Relaxed structures from a DFT study of SiBr4 adsorbed on Ru(0001), with a quarter layer of O in hcp hollows (2×2)

They can include metastable forms and reference structures, such as a clean host or a free molecule. Learned potentials proposed many of the starting structures, and made any amorphous part.

A slab (Br4O4Ru64Si), relaxed in r2SCAN+rVV10 with the first 32 atoms held:
73
Lattice="10.788 0 0 -5.394 9.3427 0 0 0 28" pbc="T T F"
Ru 0 1.557 5
Ru 2.697 1.557 5
Ru 5.394 1.557 5
Ru 8.091 1.557 5
Ru -1.349 3.893 5
Ru 1.349 3.893 5
Ru 4.045 3.893 5
Ru 6.743 3.893 5
Ru -2.697 6.229 5
Ru 0 6.229 5
Ru 2.697 6.229 5
Ru 5.394 6.229 5
Ru -4.045 8.564 5
Ru -1.349 8.564 5
Ru 1.349 8.564 5
Ru 4.045 8.564 5
Ru 1.349 0.779 7.126
Ru 4.045 0.779 7.126
Ru 6.743 0.779 7.126
Ru 9.44 0.779 7.126
Ru 0 3.114 7.126
Ru 2.697 3.114 7.126
Ru 5.394 3.114 7.126
Ru 8.091 3.114 7.126
Ru -1.349 5.45 7.126
Ru 1.349 5.45 7.126
Ru 4.045 5.45 7.126
Ru 6.743 5.45 7.126
Ru -2.697 7.786 7.126
Ru 0 7.786 7.126
Ru 2.697 7.786 7.126
Ru 5.394 7.786 7.126
Ru 8.099 1.548 9.241
Ru 0.016 1.56 9.25
Ru 5.401 1.553 9.231
Ru -1.338 3.906 9.242
Ru -2.69 6.233 9.229
Ru 2.686 6.229 9.222
Ru -4.027 8.544 9.237
Ru 4.029 8.564 9.242
Ru 2.717 1.545 9.255
Ru 1.336 3.901 9.25
Ru 4.061 3.899 9.262
Ru 6.729 3.903 9.267
Ru 0.004 6.203 9.27
Ru 5.394 6.22 9.276
Ru -1.378 8.576 9.274
Ru 1.366 8.557 9.271
Ru 1.383 0.781 11.313
Ru 6.813 0.763 11.304
Ru 9.425 0.76 11.287
Ru -0.028 3.142 11.324
Ru 2.703 3.112 11.301
Ru 8.111 3.106 11.257
Ru 5.413 3.236 11.335
Ru -1.274 5.397 11.332
Ru 1.25 5.402 11.331
Ru 4.123 5.407 11.336
Ru 6.649 5.395 11.341
Ru -0.008 7.786 11.299
Ru 5.384 7.838 11.295
Ru 4.008 0.75 11.393
Ru -2.708 7.847 11.404
Ru 2.686 7.856 11.384
O 5.49 1.65 12.464
O -2.735 6.115 12.467
O 2.661 6.147 12.455
Si 1.066 1.822 13.433
O -0.147 2.888 13.359
Br 4.049 8.64 13.412
Br -1.227 8.495 13.457
Br 2.93 3.252 13.871
Br 1.076 0.721 15.388

A slab (Br4O4Ru64Si), relaxed in rev-vdW-DF2 with the first 32 atoms held:
73
Lattice="10.8452 0 0 -5.4226 9.3922 0 0 0 28.1484" pbc="T T F"
Ru 0 1.565 5.027
Ru 2.711 1.565 5.027
Ru 5.423 1.565 5.027
Ru 8.134 1.565 5.027
Ru -1.356 3.914 5.027
Ru 1.356 3.914 5.027
Ru 4.066 3.914 5.027
Ru 6.779 3.914 5.027
Ru -2.711 6.262 5.027
Ru 0 6.262 5.027
Ru 2.711 6.262 5.027
Ru 5.423 6.262 5.027
Ru -4.066 8.609 5.027
Ru -1.356 8.609 5.027
Ru 1.356 8.609 5.027
Ru 4.066 8.609 5.027
Ru 1.356 0.783 7.164
Ru 4.066 0.783 7.164
Ru 6.779 0.783 7.164
Ru 9.49 0.783 7.164
Ru 0 3.131 7.164
Ru 2.711 3.131 7.164
Ru 5.423 3.131 7.164
Ru 8.134 3.131 7.164
Ru -1.356 5.479 7.164
Ru 1.356 5.479 7.164
Ru 4.066 5.479 7.164
Ru 6.779 5.479 7.164
Ru -2.711 7.827 7.164
Ru 0 7.827 7.164
Ru 2.711 7.827 7.164
Ru 5.423 7.827 7.164
Ru 8.138 1.541 9.317
Ru 0.008 1.561 9.264
Ru 5.425 1.56 9.265
Ru -1.333 3.922 9.317
Ru 1.336 3.91 9.302
Ru 4.09 3.908 9.304
Ru 6.76 3.924 9.312
Ru -0.009 6.242 9.305
Ru 5.439 6.244 9.304
Ru -2.705 6.262 9.265
Ru 2.717 6.259 9.258
Ru -1.371 8.618 9.349
Ru 1.368 8.628 9.305
Ru 4.06 8.629 9.302
Ru 2.714 1.546 9.352
Ru -4.048 8.618 9.352
Ru 8.134 3.131 11.331
Ru 1.262 5.423 11.338
Ru 4.172 5.418 11.343
Ru 2.713 7.937 11.338
Ru 1.437 0.736 11.441
Ru 3.996 0.741 11.437
Ru 6.863 0.75 11.412
Ru 9.412 0.755 11.41
Ru -0.014 3.212 11.41
Ru 2.712 3.178 11.399
Ru 5.435 3.212 11.409
Ru -1.285 5.422 11.412
Ru 6.715 5.428 11.409
Ru 0.041 7.803 11.399
Ru 5.382 7.803 11.399
Ru -2.71 7.91 11.437
O -0.01 1.572 12.555
O 5.445 1.572 12.555
O -2.706 6.239 12.555
O 2.717 6.259 12.605
Br 2.71 3.8 14.084
Br 0.586 7.489 14.083
Br 4.842 7.495 14.084
Si 2.714 6.26 14.292
Br 2.716 6.26 16.548

A slab (Br4O4Ru64Si), relaxed in vdW-DF2 with the first 32 atoms held:
73
Lattice="11.1785 0 0 -5.5893 9.6809 0 0 0 29.0136" pbc="T T F"
Ru 0 1.613 5.181
Ru 2.795 1.613 5.181
Ru 5.589 1.613 5.181
Ru 8.384 1.613 5.181
Ru -1.398 4.034 5.181
Ru 1.398 4.034 5.181
Ru 4.191 4.034 5.181
Ru 6.987 4.034 5.181
Ru -2.795 6.455 5.181
Ru 0 6.455 5.181
Ru 2.795 6.455 5.181
Ru 5.589 6.455 5.181
Ru -4.191 8.874 5.181
Ru -1.398 8.874 5.181
Ru 1.398 8.874 5.181
Ru 4.191 8.874 5.181
Ru 1.398 0.807 7.384
Ru 4.191 0.807 7.384
Ru 6.987 0.807 7.384
Ru 9.782 0.807 7.384
Ru 0 3.227 7.384
Ru 2.795 3.227 7.384
Ru 5.589 3.227 7.384
Ru 8.384 3.227 7.384
Ru -1.398 5.647 7.384
Ru 1.398 5.647 7.384
Ru 4.191 5.647 7.384
Ru 6.987 5.647 7.384
Ru -2.795 8.068 7.384
Ru 0 8.068 7.384
Ru 2.795 8.068 7.384
Ru 5.589 8.068 7.384
Ru 0.008 1.609 9.54
Ru 5.591 1.609 9.54
Ru -2.789 6.455 9.541
Ru 2.8 6.451 9.544
Ru 2.797 1.592 9.646
Ru 8.388 1.584 9.607
Ru -1.37 4.045 9.607
Ru 1.375 4.033 9.591
Ru 4.218 4.03 9.594
Ru 6.963 4.048 9.601
Ru -0.01 6.432 9.594
Ru 5.605 6.434 9.594
Ru -4.172 8.884 9.645
Ru -1.415 8.884 9.641
Ru 1.412 8.894 9.594
Ru 4.182 8.895 9.591
Ru 8.384 3.227 11.671
Ru 2.794 3.276 11.737
Ru 1.295 5.587 11.691
Ru 4.307 5.581 11.697
Ru 0.041 8.044 11.736
Ru 5.546 8.043 11.737
Ru 2.796 8.187 11.691
Ru 1.493 0.752 11.796
Ru 4.107 0.757 11.791
Ru 7.087 0.763 11.767
Ru 9.689 0.769 11.764
Ru -0.013 3.326 11.764
Ru 5.601 3.326 11.763
Ru -1.309 5.582 11.767
Ru 6.907 5.588 11.763
Ru -2.793 8.166 11.791
O -0.013 1.621 12.889
O 5.615 1.622 12.889
O -2.789 6.427 12.889
O 2.802 6.45 13.038
Br 2.796 3.93 14.593
Br 0.625 7.707 14.601
Br 4.982 7.716 14.593
Si 2.802 6.45 14.738
Br 2.81 6.446 17.057

A slab (Br4O4Ru64Si), relaxed in rev-vdW-DF2 with the first 32 atoms held:
73
Lattice="10.8452 0 0 -5.4226 9.3922 0 0 0 28.1484" pbc="T T F"
Ru 0 1.565 5.027
Ru 2.711 1.565 5.027
Ru 5.423 1.565 5.027
Ru 8.134 1.565 5.027
Ru -1.356 3.914 5.027
Ru 1.356 3.914 5.027
Ru 4.066 3.914 5.027
Ru 6.779 3.914 5.027
Ru -2.711 6.262 5.027
Ru 0 6.262 5.027
Ru 2.711 6.262 5.027
Ru 5.423 6.262 5.027
Ru -4.066 8.609 5.027
Ru -1.356 8.609 5.027
Ru 1.356 8.609 5.027
Ru 4.066 8.609 5.027
Ru 1.356 0.783 7.164
Ru 4.066 0.783 7.164
Ru 6.779 0.783 7.164
Ru 9.49 0.783 7.164
Ru 0 3.131 7.164
Ru 2.711 3.131 7.164
Ru 5.423 3.131 7.164
Ru 8.134 3.131 7.164
Ru -1.356 5.479 7.164
Ru 1.356 5.479 7.164
Ru 4.066 5.479 7.164
Ru 6.779 5.479 7.164
Ru -2.711 7.827 7.164
Ru 0 7.827 7.164
Ru 2.711 7.827 7.164
Ru 5.423 7.827 7.164
Ru 0.015 1.568 9.299
Ru 2.731 1.554 9.302
Ru 5.43 1.56 9.279
Ru 8.141 1.557 9.289
Ru -1.347 3.926 9.291
Ru 1.344 3.921 9.3
Ru 4.081 3.92 9.31
Ru 6.766 3.922 9.315
Ru 0.003 6.238 9.317
Ru -2.704 6.266 9.277
Ru 2.702 6.261 9.271
Ru 5.421 6.252 9.324
Ru -4.05 8.59 9.285
Ru -1.383 8.621 9.32
Ru 1.372 8.603 9.319
Ru 4.052 8.608 9.29
Ru 8.154 3.121 11.32
Ru 1.389 0.783 11.371
Ru 4.03 0.756 11.45
Ru 6.849 0.766 11.365
Ru 9.475 0.767 11.35
Ru 2.717 3.128 11.362
Ru -0.028 3.156 11.387
Ru 5.442 3.248 11.395
Ru -1.281 5.427 11.392
Ru 1.261 5.434 11.389
Ru 4.144 5.435 11.397
Ru 6.687 5.425 11.4
Ru -0.007 7.827 11.361
Ru 2.698 7.894 11.443
Ru 5.415 7.875 11.356
Ru -2.724 7.886 11.46
O 5.52 1.656 12.534
O -2.748 6.146 12.535
O 2.679 6.178 12.526
O -0.14 2.902 13.428
Si 1.07 1.811 13.508
Br -1.238 8.541 13.518
Br 4.094 8.677 13.472
Br 2.954 3.26 13.934
Br 1.064 0.725 15.493

A slab (Br4O4Ru64Si), relaxed in vdW-DF2 with the first 32 atoms held:
73
Lattice="11.1785 0 0 -5.5893 9.6809 0 0 0 29.0136" pbc="T T F"
Ru 0 1.613 5.181
Ru 2.795 1.613 5.181
Ru 5.589 1.613 5.181
Ru 8.384 1.613 5.181
Ru -1.398 4.034 5.181
Ru 1.398 4.034 5.181
Ru 4.191 4.034 5.181
Ru 6.987 4.034 5.181
Ru -2.795 6.455 5.181
Ru 0 6.455 5.181
Ru 2.795 6.455 5.181
Ru 5.589 6.455 5.181
Ru -4.191 8.874 5.181
Ru -1.398 8.874 5.181
Ru 1.398 8.874 5.181
Ru 4.191 8.874 5.181
Ru 1.398 0.807 7.384
Ru 4.191 0.807 7.384
Ru 6.987 0.807 7.384
Ru 9.782 0.807 7.384
Ru 0 3.227 7.384
Ru 2.795 3.227 7.384
Ru 5.589 3.227 7.384
Ru 8.384 3.227 7.384
Ru -1.398 5.647 7.384
Ru 1.398 5.647 7.384
Ru 4.191 5.647 7.384
Ru 6.987 5.647 7.384
Ru -2.795 8.068 7.384
Ru 0 8.068 7.384
Ru 2.795 8.068 7.384
Ru 5.589 8.068 7.384
Ru 2.784 6.456 9.548
Ru 0.018 1.616 9.594
Ru 2.813 1.601 9.593
Ru 5.596 1.607 9.557
Ru 8.393 1.604 9.571
Ru -1.385 4.047 9.575
Ru 1.38 4.041 9.586
Ru 4.209 4.044 9.597
Ru 6.972 4.044 9.599
Ru 0.004 6.424 9.609
Ru 5.591 6.446 9.614
Ru -2.786 6.463 9.555
Ru -4.173 8.858 9.577
Ru -1.431 8.887 9.611
Ru 1.415 8.866 9.606
Ru 4.175 8.872 9.574
Ru 1.448 0.811 11.746
Ru 7.078 0.783 11.708
Ru 9.754 0.783 11.687
Ru 2.805 3.228 11.699
Ru 8.406 3.214 11.655
Ru -0.03 3.258 11.747
Ru 5.613 3.365 11.743
Ru -1.309 5.58 11.746
Ru 1.283 5.584 11.743
Ru 4.286 5.6 11.743
Ru 6.886 5.588 11.749
Ru -0.008 8.065 11.703
Ru 5.581 8.125 11.699
Ru 4.143 0.772 11.792
Ru -2.812 8.152 11.815
Ru 2.782 8.151 11.791
O 2.755 6.365 12.85
O 5.688 1.698 12.852
O -2.83 6.35 12.865
O -0.099 2.922 13.832
Br 4.185 8.936 13.945
Si 1.113 1.835 13.97
Br -1.188 8.756 14.001
Br 3.044 3.337 14.393
Br 1.097 0.75 15.996
